Relaxed crystal structures

Hf2CrCo3 (R-3m), relaxed in r2SCAN:
{"group": "R-3m", "cell": {"a": 4.935, "c": 12.093}, "sites": [["Hf", "6c", 0, 0, 0.375], ["Cr", "3a", 0, 0, 0], ["Co", "9d", 0.5, 0, 0.5]]}

Ta2Co3Al (R-3m), relaxed in r2SCAN:
{"group": "R-3m", "cell": {"a": 4.863, "c": 11.642}, "sites": [["Ta", "6c", 0, 0, 0.3761], ["Al", "3a", 0, 0, 0], ["Co", "9d", 0.5, 0, 0.5]]}

Ti2Co3Si (R-3m), relaxed in r2SCAN:
{"group": "R-3m", "cell": {"a": 4.774, "c": 11.011}, "sites": [["Ti", "6c", 0, 0, 0.3747], ["Si", "3a", 0, 0, 0], ["Co", "9d", 0.5, 0, 0.5]]}

Hf2Co3Be (R-3m), relaxed in r2SCAN:
{"group": "R-3m", "cell": {"a": 4.85, "c": 11.705}, "sites": [["Hf", "6c", 0, 0, 0.3773], ["Be", "3a", 0, 0, 0], ["Co", "9d", 0.5, 0, 0.5]]}

Hf2Co3Al (R-3m), relaxed in r2SCAN:
{"group": "R-3m", "cell": {"a": 4.934, "c": 12.113}, "sites": [["Hf", "6c", 0, 0, 0.3803], ["Al", "3a", 0, 0, 0], ["Co", "9d", 0.5, 0, 0.5]]}

Hf2VCo3 (R-3m), relaxed in r2SCAN:
{"group": "R-3m", "cell": {"a": 5.03, "c": 11.348}, "sites": [["Hf", "6c", 0, 0, 0.3721], ["V", "3a", 0, 0, 0], ["Co", "9d", 0.5, 0, 0.5]]}

Hf2NbCo3 (R-3m), relaxed in r2SCAN:
{"group": "R-3m", "cell": {"a": 5.162, "c": 11.707}, "sites": [["Hf", "6c", 0, 0, 0.3714], ["Nb", "3a", 0, 0, 0], ["Co", "9d", 0.5, 0, 0.5]]}

Zr2Co3Si (R-3m), relaxed in r2SCAN:
{"group": "R-3m", "cell": {"a": 4.982, "c": 11.403}, "sites": [["Zr", "6c", 0, 0, 0.3761], ["Si", "3a", 0, 0, 0], ["Co", "9d", 0.5, 0, 0.5]]}
